Relaxed structures: Cmcm SnSe(010) on P21/c Ag2SiS3(001)

5 cells of SnSe(010) on 2 of Ag2SiS3(001), with [201] along [110]; the film is strained by −1.4% and −1.8% in the plane and +0.9% along its normal. The learned potential PET-MAD placed the film on the substrate, for up to three pairs of terminations. DFT then relaxed up to 6 Å on each side of the interface, with the rest of the substrate held and the rest of the film rigid, and the same atoms of each slab alone.

The interface (32 Ag, 48 S, 40 Se, 16 Si and 40 Sn atoms), relaxed in r2SCAN+rVV10:
176
Lattice="6.5875 6.6115 0 -6.5875 6.6115 0 0 0 60.48" pbc="T T F"
Ag -2.285 3.221 7.781
Ag -2.285 9.833 7.781
S -0.425 1.69 7.942
S -4.018 4.848 7.916
S 2.569 4.848 7.916
S -0.425 8.301 7.942
Ag 0.416 3.919 8.783
Ag 0.416 10.531 8.783
S -3.489 7.799 9.573
S 3.099 7.799 9.573
Si -3.353 5.642 9.735
Si 3.235 5.642 9.735
Si -1.311 7.685 9.739
Si 5.276 7.685 9.739
S -1.199 5.536 10.009
S 5.388 5.536 10.009
Ag 1.721 2.577 11.157
Ag 1.721 9.189 11.157
S -0.692 2.011 11.511
S -4.321 4.996 11.49
S 2.267 4.996 11.49
S -0.692 8.623 11.511
Ag -2.392 3.529 12.649
Ag -2.392 10.14 12.649
Ag -5.782 6.835 12.68
Ag 0.806 6.835 12.68
S -0.908 5.317 13.828
S -3.848 8.288 13.776
S 2.739 8.288 13.776
S -0.908 11.929 13.828
Ag -3.317 5.88 14.308
Ag 3.27 5.88 14.308
S -0.403 2.176 15.268
S -0.403 8.787 15.268
Si 1.756 2.28 15.527
Si 1.756 8.891 15.527
Si -0.293 4.332 15.565
Si -0.293 10.943 15.565
S 1.866 4.436 15.824
S 1.866 11.047 15.824
Ag -1.807 7.343 16.785
Ag 4.781 7.343 16.785
S -1.276 4.935 17.317
S -4.216 7.906 17.265
S 2.371 7.906 17.265
S -1.276 11.547 17.317
Ag -2.732 3.083 18.444
Ag -5.93 6.388 18.413
Ag 0.658 6.388 18.413
Ag -2.732 9.694 18.444
S -0.799 1.629 19.54
S -0.798 8.241 19.54
S -4.446 4.6 19.592
S 2.142 4.6 19.592
Ag -0.268 4.037 20.072
Ag -0.268 10.649 20.072
S -3.94 7.742 21.032
S 2.647 7.742 21.032
Si -3.831 5.585 21.329
Si 2.757 5.585 21.329
Si -1.782 7.638 21.292
Si 4.806 7.638 21.292
S -1.672 5.482 21.589
S 4.916 5.482 21.589
Ag 1.243 2.574 22.549
Ag 1.243 9.186 22.549
S -1.167 2.011 23.029
S -1.167 8.623 23.029
S -4.814 4.982 23.081
S 1.774 4.982 23.081
Ag -2.88 3.529 24.177
Ag -6.27 6.835 24.208
Ag 0.318 6.835 24.208
Ag -2.88 10.14 24.177
S -1.415 5.344 25.333
S 5.209 5.302 25.336
S -4.326 8.281 25.325
S 2.23 8.312 25.345
Ag -3.849 5.847 25.81
Ag 2.789 5.89 25.762
S -0.88 2.212 26.769
S -0.898 8.809 26.869
Si 1.272 2.299 27.072
Si -0.784 4.371 27.076
Si 1.257 8.898 27.119
Si -0.793 10.973 27.115
S 1.383 4.464 27.309
S 1.372 11.062 27.397
Ag 4.224 7.314 28.121
Ag -2.433 7.219 28.173
S 4.792 4.972 28.85
S -1.763 4.896 28.852
S -4.674 8.039 28.861
S 1.93 7.954 28.859
Ag 0.135 13.059 29.448
Ag 0.104 6.429 29.471
Sn -0.674 1.367 31.86
Sn 0.763 5.131 31.913
Sn -3.23 6.561 31.871
Sn 2.026 9.241 31.865
Sn -1.915 10.565 31.937
Se -0.572 8.027 32.046
Se 3.366 6.691 32.138
Se 0.734 11.977 32.083
Se 2.04 2.674 32.197
Se -1.86 4.048 32.238
Se -0.581 1.388 34.582
Se 0.746 5.363 34.598
Se -3.206 6.68 34.588
Se 2.047 9.331 34.64
Se -1.887 10.647 34.691
Sn -0.606 7.892 34.813
Sn 2.014 2.567 34.919
Sn -1.942 3.903 34.948
Sn 3.336 6.571 34.871
Sn 0.687 11.831 34.873
Sn 0.069 3.433 37.788
Sn -3.883 4.755 37.788
Sn 5.339 6.078 37.788
Sn 1.387 7.4 37.788
Sn -2.566 8.722 37.788
Se 2.707 4.755 38.078
Se -1.246 6.077 38.078
Se -5.198 7.399 38.078
Se 4.024 8.722 38.078
Se 0.072 10.044 38.078
Se 0.071 3.432 40.514
Se -3.881 4.755 40.514
Se 5.341 6.077 40.514
Se 1.389 7.399 40.514
Se -2.563 8.722 40.514
Sn 2.704 4.754 40.805
Sn -1.249 6.076 40.805
Sn -5.201 7.398 40.805
Sn 4.021 8.721 40.805
Sn 0.069 10.043 40.805
Sn -0.59 1.45 43.707
Sn 0.728 5.417 43.707
Sn -3.225 6.739 43.707
Sn 2.045 9.383 43.707
Sn -1.907 10.706 43.707
Se 2.048 2.771 43.997
Se -1.905 4.094 43.997
Se 3.365 6.738 43.997
Se -0.587 8.061 43.997
Se 0.73 12.028 43.997
Se -0.587 1.449 46.433
Se 0.73 5.416 46.433
Se -3.222 6.738 46.433
Se 2.048 9.383 46.433
Se -1.905 10.705 46.433
Sn 2.045 2.77 46.724
Sn -1.907 4.093 46.724
Sn 3.363 6.737 46.724
Sn -0.59 8.06 46.724
Sn 0.728 12.027 46.724
Sn 0.025 3.395 49.67
Sn -3.927 4.717 49.67
Sn 5.295 6.039 49.67
Sn 1.343 7.362 49.67
Sn -2.61 8.684 49.67
Se 2.707 4.732 49.952
Se -1.246 6.054 49.952
Se -5.198 7.377 49.952
Se 4.024 8.699 49.952
Se 0.072 10.021 49.952
Se 0.077 3.41 52.382
Se -3.876 4.732 52.382
Se 5.347 6.055 52.382
Se 1.394 7.377 52.382
Se -2.558 8.699 52.382
Sn 2.697 4.725 52.666
Sn -1.256 6.048 52.666
Sn -5.208 7.37 52.666
Sn 4.014 8.692 52.666
Sn 0.062 10.014 52.666

The strained slab of Cmcm SnSe(010) alone (40 Se and 40 Sn atoms), relaxed in r2SCAN+rVV10:
80
Lattice="6.5875 6.6115 0 -6.5875 6.6115 0 0 0 34.56" pbc="T T F"
Sn -0.568 1.284 6.886
Sn 0.749 5.252 6.885
Sn -3.203 6.574 6.887
Sn 2.066 9.219 6.887
Sn -1.886 10.541 6.887
Se 2.112 2.74 7.184
Se -1.84 4.061 7.184
Se 3.43 6.706 7.184
Se -0.523 8.029 7.184
Se 0.795 11.995 7.185
Se -0.517 1.414 9.597
Se 0.8 5.381 9.597
Se -3.152 6.703 9.599
Se 2.118 9.348 9.598
Se -1.835 10.67 9.598
Sn 2.062 2.591 9.908
Sn -1.89 3.914 9.908
Sn 3.38 6.558 9.908
Sn -0.573 7.881 9.908
Sn 0.745 11.847 9.908
Sn 0.326 3.453 12.821
Sn -3.627 4.775 12.821
Sn 5.596 6.097 12.821
Sn 1.643 7.42 12.821
Sn -2.309 8.742 12.821
Se 2.963 4.774 13.112
Se -0.989 6.097 13.112
Se -4.942 7.419 13.112
Se 4.281 8.741 13.112
Se 0.328 10.064 13.112
Se 0.328 3.452 15.548
Se -3.624 4.774 15.548
Se 5.598 6.096 15.548
Se 1.646 7.419 15.548
Se -2.307 8.741 15.548
Sn 2.961 4.773 15.838
Sn -0.992 6.096 15.838
Sn -4.944 7.418 15.838
Sn 4.278 8.74 15.838
Sn 0.326 10.062 15.838
Sn -0.333 1.469 18.74
Sn 0.984 5.436 18.74
Sn -2.968 6.758 18.74
Sn 2.302 9.403 18.74
Sn -1.651 10.725 18.74
Se 2.305 2.791 19.03
Se -1.648 4.113 19.03
Se 3.622 6.758 19.03
Se -0.33 8.08 19.03
Se 0.987 12.047 19.03
Se -0.331 1.468 21.466
Se 0.987 5.435 21.466
Se -2.966 6.758 21.466
Se 2.304 9.402 21.466
Se -1.648 10.725 21.466
Sn 2.302 2.79 21.757
Sn -1.651 4.112 21.757
Sn 3.619 6.757 21.757
Sn -0.333 8.079 21.757
Sn 0.984 12.046 21.757
Sn 0.282 3.414 24.703
Sn -3.671 4.737 24.703
Sn 5.552 6.059 24.703
Sn 1.599 7.381 24.703
Sn -2.353 8.703 24.703
Se 2.963 4.752 24.985
Se -0.989 6.074 24.985
Se -4.942 7.396 24.985
Se 4.281 8.719 24.985
Se 0.328 10.041 24.985
Se 0.333 3.429 27.415
Se -3.619 4.752 27.415
Se 5.603 6.074 27.415
Se 1.651 7.396 27.415
Se -2.302 8.719 27.415
Sn 2.953 4.745 27.699
Sn -0.999 6.067 27.699
Sn -4.952 7.389 27.699
Sn 4.271 8.712 27.699
Sn 0.318 10.034 27.699

The interface (32 Ag, 48 S, 40 Se, 16 Si and 40 Sn atoms), relaxed in r2SCAN+rVV10:
176
Lattice="6.5875 6.6115 0 -6.5875 6.6115 0 0 0 60.48" pbc="T T F"
S -0.57 1.668 7.85
Ag -5.535 6.537 7.774
Ag 1.052 6.537 7.774
S -0.57 8.28 7.85
S -4.018 4.672 7.994
S 2.569 4.672 7.994
Ag 0.326 3.821 8.781
Ag 0.326 10.433 8.781
S -3.502 7.777 9.555
S 3.085 7.777 9.555
Si -1.341 7.645 9.69
Si 5.247 7.645 9.69
Si -3.387 5.605 9.761
Si 3.2 5.605 9.761
S -1.24 5.491 10.003
S 5.347 5.491 10.003
Ag 1.731 2.574 11.146
Ag 1.731 9.185 11.146
S -0.695 2.005 11.44
S -0.695 8.616 11.44
S -4.335 4.991 11.534
S 2.252 4.991 11.534
Ag -2.392 3.529 12.632
Ag -2.392 10.14 12.632
Ag -5.782 6.835 12.663
Ag 0.806 6.835 12.663
S -0.908 5.317 13.812
S -3.848 8.288 13.76
S 2.739 8.288 13.76
S -0.908 11.929 13.812
Ag -3.317 5.88 14.291
Ag 3.27 5.88 14.291
S -0.403 2.176 15.252
S -0.403 8.787 15.252
Si 1.756 2.28 15.511
Si -0.293 4.332 15.549
Si 1.756 8.891 15.511
Si -0.293 10.943 15.549
S 1.866 4.436 15.808
S 1.866 11.047 15.808
Ag -1.807 7.343 16.769
Ag 4.781 7.343 16.769
S -4.216 7.906 17.248
S 2.371 7.906 17.248
S -1.276 4.935 17.3
S -1.276 11.547 17.3
Ag -2.732 3.083 18.428
Ag -5.93 6.388 18.397
Ag 0.658 6.388 18.397
Ag -2.732 9.694 18.428
S -0.799 1.629 19.524
S -0.798 8.241 19.524
S -4.446 4.6 19.576
S 2.142 4.6 19.576
Ag -0.268 4.037 20.056
Ag -0.268 10.649 20.056
S -3.94 7.742 21.016
S 2.647 7.742 21.016
Si -3.831 5.585 21.313
Si 2.757 5.585 21.313
Si -1.782 7.638 21.276
Si 4.806 7.638 21.276
S -1.672 5.482 21.572
S 4.916 5.482 21.572
Ag 1.243 2.574 22.533
Ag 1.243 9.186 22.533
S -1.167 2.011 23.013
S -1.167 8.623 23.013
S -4.814 4.982 23.065
S 1.774 4.982 23.065
Ag -2.88 3.529 24.161
Ag -6.27 6.835 24.192
Ag 0.318 6.835 24.192
Ag -2.88 10.14 24.161
S -1.412 5.346 25.346
S 5.212 5.293 25.346
S -4.315 8.278 25.298
S 2.227 8.319 25.298
Ag 2.794 5.896 25.709
Ag -3.836 5.851 25.803
S -0.878 2.214 26.743
S -0.894 8.779 26.864
Si 1.28 2.315 27.031
Si -0.758 4.367 27.076
Si 1.268 8.92 27.075
Si -0.791 10.938 27.115
S 1.415 4.477 27.28
S 1.375 11.077 27.369
Ag 4.226 7.259 28.063
Ag -2.472 7.211 28.255
S 1.911 7.93 28.805
S -4.803 7.954 28.816
S -1.562 4.986 28.905
S 4.878 4.988 28.87
Ag -3.146 3.182 29.401
Ag -3.277 9.811 29.52
Sn 0.154 3.145 31.806
Sn -3.867 4.535 31.915
Sn 5.436 5.805 31.935
Sn 1.464 7.147 31.948
Sn -2.425 8.34 31.9
Se 2.811 4.598 32.071
Se 4.123 8.539 32.089
Se -1.158 5.86 32.229
Se -5.065 7.229 32.221
Se 0.161 9.865 32.157
Se 0.18 3.24 34.56
Se -3.784 4.563 34.628
Se -2.44 8.532 34.601
Se 5.447 5.889 34.691
Se 1.506 7.203 34.691
Sn 2.772 4.423 34.838
Sn -1.172 5.734 34.947
Sn -5.13 7.094 34.944
Sn 4.1 8.396 34.868
Sn 0.148 9.729 34.894
Sn -0.507 1.333 37.8
Sn 0.81 5.3 37.8
Sn -3.142 6.622 37.8
Sn 2.128 9.267 37.8
Sn -1.825 10.589 37.8
Se 2.13 2.655 38.09
Se -1.822 3.977 38.09
Se 3.448 6.622 38.09
Se -0.505 7.944 38.09
Se 0.813 11.911 38.09
Se -0.505 1.332 40.526
Se 0.813 5.299 40.526
Se -3.14 6.622 40.526
Se 2.13 9.266 40.526
Se -1.823 10.588 40.526
Sn 2.127 2.654 40.817
Sn -1.825 3.976 40.817
Sn 3.445 6.621 40.817
Sn -0.508 7.943 40.817
Sn 0.81 11.91 40.817
Sn 0.151 3.317 43.719
Sn -3.801 4.639 43.719
Sn 5.421 5.961 43.719
Sn 1.469 7.284 43.719
Sn -2.484 8.606 43.719
Se 2.789 4.638 44.009
Se -1.164 5.961 44.009
Se -5.116 7.283 44.009
Se 4.106 8.605 44.009
Se 0.154 9.928 44.009
Se 0.154 3.316 46.445
Se -3.799 4.638 46.445
Se 5.424 5.96 46.445
Se 1.471 7.283 46.445
Se -2.481 8.605 46.445
Sn 2.786 4.637 46.736
Sn -1.166 5.96 46.736
Sn -5.119 7.282 46.736
Sn 4.104 8.604 46.736
Sn 0.151 9.927 46.736
Sn -0.551 1.295 49.681
Sn 0.766 5.262 49.681
Sn -3.186 6.584 49.681
Sn 2.084 9.229 49.681
Sn -1.869 10.551 49.681
Se 2.13 2.632 49.964
Se -1.822 3.954 49.964
Se 3.448 6.599 49.964
Se -0.505 7.921 49.964
Se 0.813 11.888 49.964
Se -0.5 1.31 52.393
Se 0.818 5.277 52.393
Se -3.135 6.599 52.393
Se 2.135 9.244 52.393
Se -1.817 10.566 52.393
Sn 2.12 2.625 52.678
Sn -1.832 3.947 52.678
Sn 3.438 6.592 52.678
Sn -0.515 7.914 52.678
Sn 0.803 11.881 52.678
